Relaxed structures from a DFT study of these cases:
- bulk polar (Pca21) Hf0.5Zr0.5O2; ordered alloy, stress-free
- bulk hcp Ru; stress-free
- a shorted capacitor of polar (Pca21) Hf0.5Zr0.5O2 (111) between Ru(0001) electrodes; 6 cation planes thick, ordered alloy, hcp Ru strained to fit the film, abrupt single-domain model

They can include metastable forms, forms that only their symmetry keeps from distorting, and reference structures, such as a clean host or a free molecule. Many lattices were held, and may come from another functional. Learned potentials proposed many of the starting structures, and made any amorphous part.

A periodic stack of film and electrode (12 Hf, 47 O, 42 Ru and 12 Zr atoms), relaxed in r2SCAN+rVV10 with its third lattice vector free:
113
Lattice="-3.4862 6.227 0 -7.2698 0 0 1.4607 1.4889 30.8234" pbc="T T T"
Hf -8.904 3.272 0.086
O -3.57 2.025 0.462
O -8.997 5.469 0.877
O -6.872 2.775 1.012
O -0.553 0.351 1.826
O -6.833 6.204 2.013
O -4.658 3.716 2.107
O -1.853 3.239 2.186
Hf -3.54 2.026 2.468
Zr -7.3 2.118 2.862
Zr -8.704 5.322 2.939
Hf -5.226 5.357 3.07
O -5.359 1.265 3.163
O -7.049 4.148 3.527
O -1.939 1.288 3.804
O -3.264 5.02 3.925
O -6.95 2.118 5.104
O -8.254 5.749 5.058
O -5.434 5.345 5.212
O -1.871 3.255 5.664
Hf -7.107 4.138 5.717
Zr -1.57 1.189 5.929
Zr -3.511 4.374 5.903
Hf -5.368 1.149 6.099
O -5.131 3.218 6.502
O -3.299 6.275 6.507
O -3.388 1.026 6.747
O -7.631 4.583 7.601
O -0.947 1.744 7.894
O -3.113 4.275 8.023
O -5.484 1.22 8.16
O -5.291 5.415 8.501
Zr -7.104 6.333 8.823
Hf -3.371 6.283 8.763
Zr -4.993 3.325 8.879
Hf -1.476 3.368 9.008
O -3.273 2.118 9.361
O -8.822 5.454 9.71
O -6.794 3.133 9.77
O -0.494 0.573 10.555
O -4.353 3.949 10.719
O -6.625 6.309 10.905
O -1.661 3.344 11.108
O -5.294 1.312 11.492
Hf -3.353 2.155 11.601
Zr -7.117 2.221 11.776
Zr -8.465 5.399 11.875
Hf -4.971 5.476 12.007
O -6.682 4.227 12.364
O -1.64 1.335 12.658
O -3.02 5.395 12.721
O -4.073 2.875 13.285
O -7.717 6.109 13.702
O -6.7 2.182 13.862
O -5.122 5.514 14.148
O -1.448 3.603 14.225
Hf -6.854 4.319 14.639
Zr -3.317 4.269 14.718
Zr -1.164 1.33 14.792
Hf -4.995 1.401 14.793
O -2.819 6.347 15.325
O -3.066 1.844 15.367
O -5.154 3.404 15.459
Ru -3.191 1.494 17.41
Ru -0.661 2.421 17.447
Ru -7.374 5.034 17.416
Ru -9.478 6.726 17.369
Ru -5.305 3.322 17.48
Ru -2.634 4.156 17.519
Ru -4.737 5.942 17.487
Ru -4.832 1.76 19.446
Ru -2.194 2.652 19.517
Ru -6.872 3.576 19.51
Ru -4.224 4.446 19.524
Ru -1.612 5.34 19.526
Ru -6.277 6.218 19.489
Ru -3.653 7.123 19.492
Ru -3.285 1.48 21.586
Ru -0.643 2.373 21.603
Ru -5.304 3.251 21.591
Ru -2.679 4.155 21.608
Ru -7.33 5.053 21.601
Ru -4.723 5.94 21.602
Ru -9.369 6.837 21.593
Ru -4.823 1.764 23.742
Ru -2.194 2.654 23.729
Ru -6.868 3.558 23.741
Ru -4.247 4.434 23.725
Ru -1.608 5.343 23.741
Ru -6.284 6.212 23.74
Ru -3.635 7.113 23.75
Ru -3.256 1.486 25.835
Ru -5.318 3.252 25.814
Ru -2.674 4.152 25.796
Ru -4.705 5.929 25.832
Ru -0.655 2.362 25.852
Ru -7.355 5.028 25.878
Ru -2.091 6.819 25.893
Ru -2.188 2.635 27.838
Ru -4.206 4.435 27.784
Ru -4.732 1.871 27.895
Ru -6.87 3.487 27.887
Ru -1.668 5.318 27.936
Ru -6.236 6.165 27.861
Ru -3.718 7.088 27.926
O -6.05 5.789 29.896
O -4.242 2.568 29.953
O 0.368 3.118 29.978
O -1.823 5.69 30.085
O -3.94 6.913 30.382
Zr -2.386 1.54 30.492
Zr -3.851 4.779 30.459
Hf 1.442 1.485 30.689
